Relaxed structures from a DFT study of these cases:
- RuO4 adsorbed on a full inhibitor layer of benzenethiol (bound by PhSH + NH2* → C6H5S* + NH3; 3.4 per nm²) on amorphous Si3N4 with 4.3 NH2 and 4.3 NH per nm²
- the reaction [C6H4S]H* + RuO4 → [C6H4S]ORuO2(OH)* at a full inhibitor layer of benzenethiol (bound by PhSH + NH2* → C6H5S* + NH3; 3.4 per nm²) on amorphous Si3N4 with 4.3 NH2 and 4.3 NH per nm²
- the reaction RuO4 → RuO4* (in which the surface's Si-N bond parts) at a full inhibitor layer of benzenethiol (bound by PhSH + NH2* → C6H5S* + NH3; 3.4 per nm²) on amorphous Si3N4 with 4.3 NH2 and 4.3 NH per nm²
- RuO4 adsorbed on a full inhibitor layer of benzenethiol (bound by PhSH + NH2* → C6H5S* + NH3; 3.4 per nm²), less one molecule per cell, on amorphous Si3N4 with 4.3 NH2 and 4.3 NH per nm²
- the reaction [C6H4S]H* + RuO4 → [C6H4S]ORuO2(OH)* at a full inhibitor layer of benzenethiol (bound by PhSH + NH2* → C6H5S* + NH3; 3.4 per nm²), less one molecule per cell, on amorphous Si3N4 with 4.3 NH2 and 4.3 NH per nm²
- the reaction RuO4 → RuO4* (in which the surface's Si-N bond parts) at a full inhibitor layer of benzenethiol (bound by PhSH + NH2* → C6H5S* + NH3; 3.4 per nm²), less one molecule per cell, on amorphous Si3N4 with 4.3 NH2 and 4.3 NH per nm²

They can include metastable forms and reference structures, such as a clean host or a free molecule. Learned potentials proposed many of the starting structures, and made any amorphous part.

A slab (C24H40N42O4RuS4Si31), relaxed in r2SCAN+rVV10 with the first 39 atoms held:
146
Lattice="10.7284 0 0 0.5929 10.8538 0 0 0 27.5" pbc="T T F"
H 2.188 4.547 6
H 5.754 2.33 6.18
H 10.494 4.261 6.169
H 3.997 7.335 6.398
H 6.981 8.052 6.417
H 3.483 2.948 6.589
H 6.258 10.457 6.727
H 5.228 4.859 6.786
Si 1.007 4.577 6.898
H 1.956 8.568 7.009
H 10.335 1.802 7.178
N 3.734 6.919 7.282
Si 5.192 1.868 7.478
N 3.711 2.662 7.536
N 8.811 6.255 7.483
H 2.967 10.382 7.474
N 5.474 0.144 7.553
H 8.732 0.884 7.605
H 11.187 8.916 7.608
N 0.959 6.191 7.706
Si 7.428 7.49 7.714
N 8.138 0.096 7.828
Si 4.791 5.75 7.882
Si 2.231 7.385 7.867
N 10.335 8.554 8.019
N 1.193 3.546 8.275
Si 10.277 6.88 8.401
N 3.258 10.443 8.433
Si 10.619 2.415 8.501
N 6.178 6.616 8.522
Si 6.697 0.455 8.707
N 6.376 2.136 8.839
Si 2.889 3.427 8.774
Si 9.291 9.658 8.783
Si 8.696 4.95 8.914
N 7.897 8.588 8.904
N 9.094 3.269 8.985
N 3.942 4.813 9.137
N 2.371 7.853 9.543
Si 2.257 0.798 9.613
N 0.539 1.136 9.551
Si 3.486 9.257 9.628
Si 7.492 3.031 9.839
N 9.801 5.956 9.771
N 7.272 4.741 9.889
N 3.054 2.28 10.021
N 4.985 8.637 10.017
Si 6.645 8.919 10.044
Si 6.432 6.202 10.217
N 7.11 10.532 10.342
N 9.648 10.527 10.315
Si 3.936 5.092 10.826
N 3.416 10.557 10.796
Si 10.526 0.28 10.898
Si 1.978 7.079 11.107
N 7.045 7.59 11.102
N 5.018 6.286 11.239
N 2.329 5.351 11.331
Si 10.056 5.763 11.427
N 7.761 2.467 11.468
Si 8.429 10.335 11.513
Si 3.646 2.455 11.643
N 4.654 3.793 11.638
Si 4.709 7.942 11.627
N 0.972 9.711 11.629
N 11.108 7.092 11.675
N 10.55 4.12 11.77
N 3.046 8.002 12.141
N 4.744 1.25 12.159
N 10.493 1.396 12.246
Si 4.382 10.697 12.226
Si 9.43 2.802 12.283
Si 1.438 4.259 12.387
Si 10.653 8.578 12.416
N 8.969 8.861 12.358
Si 6.436 1.741 12.527
N 8.758 6.023 12.495
Si 7.947 7.494 12.537
H 4.955 4.107 12.556
N 5.287 9.282 12.589
N 2.233 2.724 12.654
N 7.374 0.375 12.901
Si 2.146 9.361 12.855
Si 1.266 1.374 13.244
H 8.61 5.301 13.201
N 2.963 10.836 13.303
H 5.571 9.158 13.557
H 7.837 10.683 13.741
N 9.027 3.337 13.838
N 0.881 8.763 13.864
H 3.87 4.837 14.206
S 6.038 2.901 14.348
S 0.903 5.195 14.277
H 8.253 2.956 14.361
S 6.843 7.391 14.404
H 9.783 3.617 14.452
H 0.983 8.027 14.55
H 4.344 0.531 14.789
H 9.001 9.357 14.875
S 0.399 1.451 15.205
C 3.561 5.262 15.152
C 2.219 5.53 15.392
C 5.164 0.516 15.495
C 6.078 1.568 15.533
C 8.1 7.563 15.66
C 8.971 8.65 15.691
H 5.534 5.246 15.948
C 4.5 5.49 16.15
C 1.701 1.175 16.385
H 2.357 3.221 16.42
H 5.172 9.498 16.354
C 5.871 10.325 16.404
C 7.058 1.602 16.527
H 7.764 2.425 16.554
C 1.831 6.064 16.628
H 1.846 9.937 16.566
H 7.428 5.805 16.71
C 8.083 6.667 16.733
O 10.115 3.778 16.84
H 0.783 6.268 16.816
C 9.803 8.848 16.785
H 10.452 9.716 16.792
C 2.442 2.246 16.883
C 2.398 10.772 16.981
C 4.122 6.013 17.379
C 6.85 10.354 17.389
C 7.129 0.579 17.464
C 2.781 6.307 17.61
C 8.893 6.894 17.839
C 9.753 7.987 17.872
C 3.255 2.065 17.998
H 6.937 9.535 18.093
C 3.192 10.608 18.107
H 7.897 0.61 18.228
H 4.864 6.184 18.15
H 3.822 2.905 18.38
O 10.229 1.628 18.544
Ru 10.128 3.313 18.464
C 3.315 0.829 18.626
H 2.463 6.705 18.567
H 3.26 9.631 18.573
H 8.839 6.214 18.681
H 10.378 8.165 18.74
O 8.675 3.793 19.184
O 0.712 4.033 19.243
H 3.934 0.696 19.504

A slab (C24H40N42O4RuS4Si31), relaxed in r2SCAN+rVV10 with the first 39 atoms held:
146
Lattice="10.7284 0 0 0.5929 10.8538 0 0 0 27.5" pbc="T T F"
H 2.188 4.547 6
H 5.754 2.33 6.18
H 10.494 4.261 6.169
H 3.997 7.335 6.398
H 6.981 8.052 6.417
H 3.483 2.948 6.589
H 6.258 10.457 6.727
H 5.228 4.859 6.786
Si 1.007 4.577 6.898
H 1.956 8.568 7.009
H 10.335 1.802 7.178
N 3.734 6.919 7.282
Si 5.192 1.868 7.478
N 3.711 2.662 7.536
N 8.811 6.255 7.483
H 2.967 10.382 7.474
N 5.474 0.144 7.553
H 8.732 0.884 7.605
H 11.187 8.916 7.608
N 0.959 6.191 7.706
Si 7.428 7.49 7.714
N 8.138 0.096 7.828
Si 4.791 5.75 7.882
Si 2.231 7.385 7.867
N 10.335 8.554 8.019
N 1.193 3.546 8.275
Si 10.277 6.88 8.401
N 3.258 10.443 8.433
Si 10.619 2.415 8.501
N 6.178 6.616 8.522
Si 6.697 0.455 8.707
N 6.376 2.136 8.839
Si 2.889 3.427 8.774
Si 9.291 9.658 8.783
Si 8.696 4.95 8.914
N 7.897 8.588 8.904
N 9.094 3.269 8.985
N 3.942 4.813 9.137
N 2.371 7.853 9.543
Si 2.258 0.799 9.616
N 0.54 1.142 9.554
Si 3.48 9.26 9.634
Si 7.492 3.032 9.839
N 9.799 5.955 9.772
N 7.272 4.741 9.888
N 3.061 2.278 10.02
N 4.98 8.644 10.026
Si 6.64 8.92 10.039
Si 6.425 6.201 10.215
N 7.104 10.532 10.339
N 9.644 10.534 10.31
Si 3.935 5.083 10.828
N 3.407 10.559 10.807
Si 10.52 0.29 10.897
Si 1.978 7.065 11.098
N 7.03 7.591 11.096
N 5.01 6.282 11.23
N 2.321 5.338 11.304
Si 10.054 5.764 11.428
N 7.764 2.472 11.468
Si 8.426 10.332 11.505
Si 4.71 7.936 11.631
N 0.961 9.714 11.618
Si 3.638 2.446 11.651
N 4.633 3.794 11.673
N 11.11 7.085 11.672
N 10.557 4.128 11.782
N 3.04 7.992 12.137
N 4.735 1.245 12.182
Si 4.366 10.694 12.247
N 10.48 1.394 12.255
Si 9.434 2.809 12.284
N 8.958 8.855 12.339
Si 1.45 4.248 12.38
Si 10.637 8.576 12.388
Si 6.442 1.736 12.525
N 8.76 6.034 12.501
Si 7.927 7.495 12.531
H 4.874 4.115 12.608
N 5.271 9.275 12.611
N 2.215 2.696 12.65
Si 2.13 9.345 12.837
N 7.38 0.368 12.891
H 8.595 5.294 13.184
Si 1.242 1.357 13.272
N 2.933 10.816 13.325
H 5.511 9.172 13.594
H 7.9 10.684 13.743
N 9.062 3.385 13.834
N 0.858 8.729 13.843
S 1.166 5.242 14.303
S 6.091 2.881 14.351
H 8.305 3.027 14.395
H 9.817 3.76 14.396
S 6.802 7.418 14.376
H 0.957 7.902 14.42
H 4.031 0.912 14.969
H 2.861 7.362 15.226
S 0.397 1.602 15.258
C 2.658 5.217 15.265
C 6.061 1.462 15.433
H 9.148 8.805 15.406
C 4.924 0.662 15.527
H 2.732 3.088 15.479
C 8.104 6.923 15.489
C 3.23 6.436 15.648
C 3.167 4.028 15.788
H 7.276 4.964 15.766
C 9.12 7.812 15.839
H 1.446 9.65 15.772
H 8.089 1.759 16.109
C 8.067 5.647 16.051
C 7.197 1.149 16.184
C 5.534 10.386 16.336
H 4.647 9.769 16.389
C 1.34 0.741 16.506
C 4.269 6.459 16.567
C 1.912 10.202 16.578
C 4.197 4.061 16.718
C 10.101 7.412 16.739
H 4.707 7.408 16.857
C 7.195 0.031 17.009
C 9.05 5.259 16.954
H 10.888 8.105 17.01
H 4.566 3.131 17.136
C 4.747 5.274 17.12
C 6.665 10.067 17.077
C 10.07 6.139 17.294
H 9.025 4.263 17.384
H 1.861 2.557 17.529
C 1.883 1.476 17.561
H 8.676 10.645 17.583
H 2.412 8.472 17.743
H 6.678 9.182 17.703
C 2.438 9.555 17.689
H 5.55 5.294 17.846
H 10.844 5.83 17.986
C 2.417 0.821 18.665
C 2.992 10.287 18.735
O 2.482 6.324 19
H 2.842 1.404 19.474
O 0.969 4.087 19.545
H 3.399 9.777 19.6
O 3.717 3.984 19.725
Ru 2.355 4.95 19.975
O 2.278 5.417 21.592

A slab (C24H40N42O4RuS4Si31), relaxed in r2SCAN+rVV10 with the first 39 atoms held:
146
Lattice="10.7284 0 0 0.5929 10.8538 0 0 0 27.5" pbc="T T F"
H 2.188 4.547 6
H 5.754 2.33 6.18
H 10.494 4.261 6.169
H 3.997 7.335 6.398
H 6.981 8.052 6.417
H 3.483 2.948 6.589
H 6.258 10.457 6.727
H 5.228 4.859 6.786
Si 1.007 4.577 6.898
H 1.956 8.568 7.009
H 10.335 1.802 7.178
N 3.734 6.919 7.282
Si 5.192 1.868 7.478
N 3.711 2.662 7.536
N 8.811 6.255 7.483
H 2.967 10.382 7.474
N 5.474 0.144 7.553
H 8.732 0.884 7.605
H 11.187 8.916 7.608
N 0.959 6.191 7.706
Si 7.428 7.49 7.714
N 8.138 0.096 7.828
Si 4.791 5.75 7.882
Si 2.231 7.385 7.867
N 10.335 8.554 8.019
N 1.193 3.546 8.275
Si 10.277 6.88 8.401
N 3.258 10.443 8.433
Si 10.619 2.415 8.501
N 6.178 6.616 8.522
Si 6.697 0.455 8.707
N 6.376 2.136 8.839
Si 2.889 3.427 8.774
Si 9.291 9.658 8.783
Si 8.696 4.95 8.914
N 7.897 8.588 8.904
N 9.094 3.269 8.985
N 3.942 4.813 9.137
N 2.371 7.853 9.543
Si 2.257 0.8 9.616
N 0.538 1.142 9.556
Si 3.481 9.261 9.633
Si 7.494 3.031 9.84
N 9.801 5.952 9.772
N 7.271 4.74 9.888
N 3.06 2.279 10.021
N 4.98 8.643 10.024
Si 6.64 8.918 10.038
Si 6.424 6.198 10.212
N 7.103 10.531 10.34
N 9.644 10.531 10.314
Si 3.934 5.084 10.828
N 3.408 10.56 10.805
Si 10.519 0.291 10.902
Si 1.976 7.065 11.098
N 7.041 7.584 11.085
N 5.01 6.285 11.228
N 2.321 5.339 11.309
Si 10.057 5.761 11.428
N 7.768 2.475 11.472
Si 8.422 10.332 11.508
Si 4.702 7.937 11.628
N 0.959 9.714 11.623
Si 3.638 2.448 11.652
N 4.634 3.796 11.672
N 11.108 7.087 11.668
N 10.559 4.127 11.788
N 3.036 7.992 12.139
N 4.737 1.247 12.184
Si 4.369 10.693 12.243
N 10.485 1.393 12.262
Si 9.438 2.806 12.292
Si 1.451 4.248 12.387
Si 10.633 8.575 12.388
N 8.952 8.855 12.351
Si 6.444 1.744 12.53
N 8.77 6.034 12.509
Si 7.926 7.488 12.522
H 4.874 4.115 12.609
N 5.276 9.275 12.601
N 2.217 2.698 12.654
Si 2.127 9.343 12.843
N 7.379 0.373 12.893
H 8.595 5.291 13.187
Si 1.25 1.353 13.282
N 2.94 10.81 13.322
H 5.507 9.166 13.585
H 7.893 10.69 13.745
N 9.076 3.382 13.849
N 0.853 8.723 13.845
S 1.175 5.247 14.314
S 6.739 7.357 14.326
S 6.105 2.898 14.351
H 8.345 2.992 14.425
H 9.855 3.725 14.4
H 0.96 7.889 14.412
H 4.024 0.944 14.912
S 0.451 1.578 15.28
C 2.681 5.259 15.268
H 2.802 7.411 15.27
H 9.097 8.8 15.279
C 6.044 1.474 15.426
C 4.904 0.677 15.482
H 2.818 3.133 15.456
C 7.99 6.964 15.516
C 3.195 6.49 15.683
C 3.218 4.083 15.785
C 9.005 7.872 15.83
H 1.234 9.627 15.841
H 7.099 5.068 15.977
C 7.16 1.148 16.202
H 8.054 1.759 16.164
C 7.879 5.774 16.235
H 4.595 9.775 16.293
C 5.489 10.386 16.269
C 1.397 0.66 16.494
C 4.197 6.537 16.644
C 1.807 10.135 16.606
C 4.212 4.14 16.753
H 10.936 4.612 16.794
C 9.894 7.593 16.852
C 7.133 0.016 17.008
H 4.578 7.499 16.97
C 6.601 10.051 17.031
H 10.673 8.296 17.119
H 4.598 3.217 17.172
C 4.692 5.365 17.199
C 8.741 5.507 17.287
H 2.226 2.409 17.416
O 0.543 3.96 17.437
C 2.111 1.339 17.48
C 9.754 6.42 17.598
H 6.596 9.157 17.644
H 8.596 10.62 17.603
C 2.332 9.448 17.696
H 2.179 8.377 17.782
H 8.635 4.601 17.874
H 5.443 5.406 17.977
C 2.634 0.645 18.565
O 10.558 6.266 18.679
C 3.039 10.127 18.682
Ru 0.71 4.653 19.166
H 3.184 1.187 19.326
O 2.345 4.932 19.418
H 3.436 9.59 19.535
O 10.389 3.841 20.192

A slab (C18H37N43O4RuS3Si31), relaxed in r2SCAN+rVV10 with the first 39 atoms held:
137
Lattice="10.7284 0 0 0.5929 10.8538 0 0 0 27.5" pbc="T T F"
H 2.188 4.547 6
H 5.754 2.33 6.18
H 10.494 4.261 6.169
H 3.997 7.335 6.398
H 6.981 8.052 6.417
H 3.483 2.948 6.589
H 6.258 10.457 6.727
H 5.228 4.859 6.786
Si 1.007 4.577 6.898
H 1.956 8.568 7.009
H 10.335 1.802 7.178
N 3.734 6.919 7.282
Si 5.192 1.868 7.478
N 3.711 2.662 7.536
N 8.811 6.255 7.483
H 2.967 10.382 7.474
N 5.474 0.144 7.553
H 8.732 0.884 7.605
H 11.187 8.916 7.608
N 0.959 6.191 7.706
Si 7.428 7.49 7.714
N 8.138 0.096 7.828
Si 4.791 5.75 7.882
Si 2.231 7.385 7.867
N 10.335 8.554 8.019
N 1.193 3.546 8.275
Si 10.277 6.88 8.401
N 3.258 10.443 8.433
Si 10.619 2.415 8.501
N 6.178 6.616 8.522
Si 6.697 0.455 8.707
N 6.376 2.136 8.839
Si 2.889 3.427 8.774
Si 9.291 9.658 8.783
Si 8.696 4.95 8.914
N 7.897 8.588 8.904
N 9.094 3.269 8.985
N 3.942 4.813 9.137
N 2.371 7.853 9.543
Si 2.26 0.798 9.61
N 0.542 1.139 9.554
Si 3.482 9.26 9.632
Si 7.491 3.033 9.844
N 9.8 5.957 9.777
N 7.274 4.743 9.891
N 3.074 2.269 10.002
N 4.983 8.646 10.027
Si 6.643 8.924 10.041
Si 6.427 6.204 10.217
N 7.109 10.535 10.344
N 9.645 10.53 10.311
Si 3.933 5.09 10.826
N 3.414 10.561 10.798
Si 10.525 0.272 10.893
Si 1.974 7.07 11.107
N 7.034 7.597 11.101
N 5.012 6.287 11.233
N 2.319 5.343 11.313
Si 10.044 5.758 11.435
N 7.76 2.476 11.48
Si 8.43 10.336 11.515
Si 3.654 2.452 11.622
N 4.651 3.797 11.643
Si 4.711 7.941 11.631
N 0.967 9.696 11.619
N 11.108 7.072 11.704
N 10.536 4.122 11.798
N 3.044 7.993 12.144
N 4.741 1.251 12.175
Si 4.372 10.697 12.237
N 10.484 1.372 12.252
Si 9.436 2.786 12.302
N 8.971 8.86 12.346
Si 1.445 4.246 12.381
Si 10.647 8.572 12.418
Si 6.436 1.74 12.537
N 8.741 6.036 12.503
Si 7.929 7.515 12.537
N 2.231 2.707 12.6
H 4.893 4.097 12.585
N 5.277 9.278 12.612
Si 2.139 9.354 12.848
N 7.365 0.368 12.899
Si 1.263 1.374 13.22
H 8.528 5.315 13.181
N 2.942 10.827 13.299
H 5.472 9.182 13.605
H 7.972 10.727 13.78
N 9.12 3.224 13.913
N 0.878 8.752 13.863
S 6.068 2.939 14.339
H 9.632 3.986 14.338
S 1.066 5.162 14.326
H 8.277 2.982 14.416
S 6.864 7.504 14.419
H 3.725 6.345 14.473
H 0.996 7.996 14.525
H 3.765 1.23 14.786
N 0.798 1.664 14.864
H 10.822 2.399 14.912
O 9.33 0.08 15.237
C 3.597 5.679 15.32
H 1.596 1.952 15.424
C 2.426 4.932 15.445
C 4.536 0.933 15.479
C 5.753 1.608 15.485
C 8.146 6.888 15.503
H 9.223 8.743 15.544
H 7.275 4.929 15.658
C 9.176 7.728 15.921
C 8.072 5.583 15.99
H 5.467 6.191 16.213
C 4.576 5.585 16.301
H 3.97 10.196 16.312
C 4.915 10.724 16.348
C 6.731 1.262 16.417
H 7.666 1.81 16.442
O 1.685 10.261 16.409
Ru 10.347 0.223 16.581
C 2.247 4.109 16.561
H 1.309 3.584 16.698
C 10.135 7.254 16.809
C 9.023 5.124 16.895
H 10.942 7.905 17.125
O 10.422 1.79 17.249
C 6.501 0.218 17.308
H 8.962 4.109 17.271
C 10.056 5.958 17.305
C 5.9 10.361 17.26
C 4.416 4.738 17.39
C 3.247 3.998 17.518
O 10.141 10.196 17.788
H 5.736 9.533 17.938
H 10.802 5.599 18.003
H 7.856 10.807 18.029
H 5.194 4.667 18.141
H 3.102 3.343 18.369

A slab (C18H37N43O4RuS3Si31), relaxed in r2SCAN+rVV10 with the first 39 atoms held:
137
Lattice="10.7284 0 0 0.5929 10.8538 0 0 0 27.5" pbc="T T F"
H 2.188 4.547 6
H 5.754 2.33 6.18
H 10.494 4.261 6.169
H 3.997 7.335 6.398
H 6.981 8.052 6.417
H 3.483 2.948 6.589
H 6.258 10.457 6.727
H 5.228 4.859 6.786
Si 1.007 4.577 6.898
H 1.956 8.568 7.009
H 10.335 1.802 7.178
N 3.734 6.919 7.282
Si 5.192 1.868 7.478
N 3.711 2.662 7.536
N 8.811 6.255 7.483
H 2.967 10.382 7.474
N 5.474 0.144 7.553
H 8.732 0.884 7.605
H 11.187 8.916 7.608
N 0.959 6.191 7.706
Si 7.428 7.49 7.714
N 8.138 0.096 7.828
Si 4.791 5.75 7.882
Si 2.231 7.385 7.867
N 10.335 8.554 8.019
N 1.193 3.546 8.275
Si 10.277 6.88 8.401
N 3.258 10.443 8.433
Si 10.619 2.415 8.501
N 6.178 6.616 8.522
Si 6.697 0.455 8.707
N 6.376 2.136 8.839
Si 2.889 3.427 8.774
Si 9.291 9.658 8.783
Si 8.696 4.95 8.914
N 7.897 8.588 8.904
N 9.094 3.269 8.985
N 3.942 4.813 9.137
N 2.371 7.853 9.543
Si 2.259 0.8 9.616
N 0.539 1.141 9.56
Si 3.481 9.26 9.629
Si 7.488 3.037 9.842
N 9.802 5.956 9.776
N 7.27 4.744 9.883
N 3.066 2.277 10.014
N 4.98 8.637 10.01
Si 6.637 8.919 10.037
Si 6.427 6.203 10.213
N 7.111 10.529 10.347
N 9.655 10.509 10.307
Si 3.937 5.088 10.829
N 3.424 10.561 10.798
Si 10.524 0.276 10.904
Si 1.979 7.07 11.109
N 7.044 7.59 11.089
N 5.013 6.29 11.232
N 2.326 5.343 11.325
Si 10.052 5.757 11.434
N 7.75 2.496 11.482
Si 8.439 10.28 11.497
Si 3.652 2.46 11.639
N 4.657 3.798 11.648
Si 4.701 7.944 11.621
N 0.973 9.702 11.628
N 0.388 7.072 11.7
N 10.545 4.121 11.794
N 3.042 7.999 12.145
N 4.752 1.254 12.165
Si 4.374 10.702 12.247
N 10.471 1.379 12.262
Si 9.432 2.799 12.29
Si 1.447 4.253 12.4
Si 10.665 8.564 12.424
N 8.986 8.827 12.351
Si 6.45 1.698 12.505
N 8.748 6.013 12.499
Si 7.937 7.484 12.523
N 2.238 2.718 12.636
H 4.959 4.097 12.572
N 5.279 9.28 12.579
N 7.34 0.296 12.857
Si 2.147 9.371 12.86
H 8.572 5.285 13.191
Si 1.258 1.396 13.267
N 2.958 10.843 13.303
H 5.579 9.175 13.542
H 7.797 0.145 13.743
N 9.005 3.32 13.86
N 0.879 8.78 13.876
S 0.975 5.202 14.31
S 6.115 2.725 14.434
H 8.409 2.755 14.447
H 9.796 3.667 14.4
H 3.788 6.143 14.373
S 6.792 7.409 14.356
H 0.987 8.036 14.553
N 0.695 1.713 14.841
H 6.69 10.587 14.81
H 10.525 1.306 15.066
C 5.095 1.576 15.334
C 3.513 5.738 15.342
H 8.921 9.112 15.333
C 5.316 0.197 15.396
C 2.257 5.155 15.525
C 8.104 7.131 15.53
O 8.466 0.743 15.623
H 1.354 1.558 15.591
C 8.986 8.162 15.85
H 7.514 5.097 15.922
C 4.096 2.143 16.125
H 3.93 3.209 16.082
C 8.191 5.902 16.184
H 5.298 9.186 16.244
C 5.117 10.255 16.217
H 5.368 6.268 16.267
C 4.392 5.824 16.416
C 1.903 4.658 16.784
C 9.957 7.96 16.823
H 0.934 4.189 16.908
C 3.332 1.343 16.964
C 4.125 10.822 17.005
O 7.534 2.807 17.134
H 10.651 8.76 17.055
Ru 8.323 1.313 17.224
C 9.152 5.72 17.17
C 10.036 6.744 17.491
H 2.571 1.805 17.584
H 9.205 4.767 17.685
C 4.028 5.356 17.674
H 3.519 10.199 17.652
O 9.877 1.528 17.859
C 2.78 4.772 17.854
O 7.409 0.231 18.134
H 10.791 6.593 18.253
H 4.721 5.438 18.503
H 2.49 4.391 18.827

A slab (C18H37N43O4RuS3Si31), relaxed in r2SCAN+rVV10 with the first 39 atoms held:
137
Lattice="10.7284 0 0 0.5929 10.8538 0 0 0 27.5" pbc="T T F"
H 2.188 4.547 6
H 5.754 2.33 6.18
H 10.494 4.261 6.169
H 3.997 7.335 6.398
H 6.981 8.052 6.417
H 3.483 2.948 6.589
H 6.258 10.457 6.727
H 5.228 4.859 6.786
Si 1.007 4.577 6.898
H 1.956 8.568 7.009
H 10.335 1.802 7.178
N 3.734 6.919 7.282
Si 5.192 1.868 7.478
N 3.711 2.662 7.536
N 8.811 6.255 7.483
H 2.967 10.382 7.474
N 5.474 0.144 7.553
H 8.732 0.884 7.605
H 11.187 8.916 7.608
N 0.959 6.191 7.706
Si 7.428 7.49 7.714
N 8.138 0.096 7.828
Si 4.791 5.75 7.882
Si 2.231 7.385 7.867
N 10.335 8.554 8.019
N 1.193 3.546 8.275
Si 10.277 6.88 8.401
N 3.258 10.443 8.433
Si 10.619 2.415 8.501
N 6.178 6.616 8.522
Si 6.697 0.455 8.707
N 6.376 2.136 8.839
Si 2.889 3.427 8.774
Si 9.291 9.658 8.783
Si 8.696 4.95 8.914
N 7.897 8.588 8.904
N 9.094 3.269 8.985
N 3.942 4.813 9.137
N 2.371 7.853 9.543
Si 2.26 0.798 9.611
N 0.541 1.138 9.553
Si 3.483 9.26 9.632
Si 7.492 3.032 9.844
N 9.801 5.957 9.777
N 7.273 4.743 9.891
N 3.073 2.269 10.002
N 4.983 8.645 10.027
Si 6.643 8.923 10.041
Si 6.427 6.203 10.217
N 7.108 10.534 10.344
N 9.644 10.527 10.313
Si 3.933 5.091 10.826
N 3.415 10.561 10.798
Si 10.525 0.271 10.894
Si 1.973 7.071 11.108
N 7.037 7.595 11.098
N 5.011 6.288 11.233
N 2.318 5.344 11.312
Si 10.045 5.757 11.435
N 7.762 2.476 11.479
Si 8.428 10.333 11.516
Si 3.654 2.453 11.623
N 4.65 3.798 11.642
Si 4.709 7.941 11.631
N 0.965 9.695 11.62
N 11.107 7.072 11.706
N 10.537 4.121 11.797
N 3.043 7.993 12.144
N 4.741 1.252 12.178
Si 4.372 10.697 12.238
N 10.485 1.371 12.251
Si 9.439 2.785 12.302
Si 1.446 4.246 12.382
Si 10.645 8.572 12.42
N 8.968 8.858 12.352
Si 6.437 1.741 12.536
N 8.741 6.033 12.501
Si 7.928 7.51 12.536
N 2.23 2.706 12.601
H 4.9 4.099 12.582
N 5.277 9.277 12.612
Si 2.139 9.353 12.849
N 7.361 0.366 12.899
Si 1.262 1.372 13.222
H 8.533 5.313 13.182
N 2.943 10.825 13.299
H 5.475 9.178 13.604
H 7.981 10.733 13.783
N 9.131 3.221 13.914
N 0.877 8.753 13.865
S 6.087 2.958 14.327
H 9.645 3.983 14.338
S 1.07 5.164 14.327
H 8.3 2.967 14.428
S 6.85 7.471 14.412
H 3.742 6.315 14.49
H 0.996 7.996 14.527
H 3.753 1.3 14.741
N 0.803 1.65 14.868
H 0.131 2.412 14.934
O 9.281 0.107 15.208
C 3.602 5.645 15.333
H 1.609 1.885 15.44
C 4.496 1.001 15.464
C 5.723 1.655 15.489
C 2.422 4.913 15.45
C 8.144 6.882 15.498
H 9.202 8.748 15.503
H 7.299 4.915 15.683
C 9.169 7.739 15.896
C 8.089 5.583 16.003
H 5.478 6.127 16.233
C 4.578 5.534 16.316
H 3.878 10.303 16.299
O 1.589 10.241 16.446
C 4.83 10.819 16.352
C 6.67 1.314 16.455
H 7.613 1.846 16.495
Ru 10.265 0.234 16.578
C 2.228 4.087 16.561
H 1.285 3.57 16.69
C 10.139 7.288 16.784
C 9.052 5.148 16.907
H 10.943 7.952 17.083
O 10.362 1.806 17.23
H 9.005 4.137 17.296
C 10.078 5.999 17.299
C 5.78 10.466 17.304
C 6.393 0.3 17.367
C 4.404 4.683 17.4
C 3.223 3.96 17.522
O 10.01 10.237 17.771
H 10.833 5.658 17.996
H 5.578 9.66 17.999
H 7.13 0.041 18.116
H 5.178 4.599 18.153
H 3.066 3.305 18.37
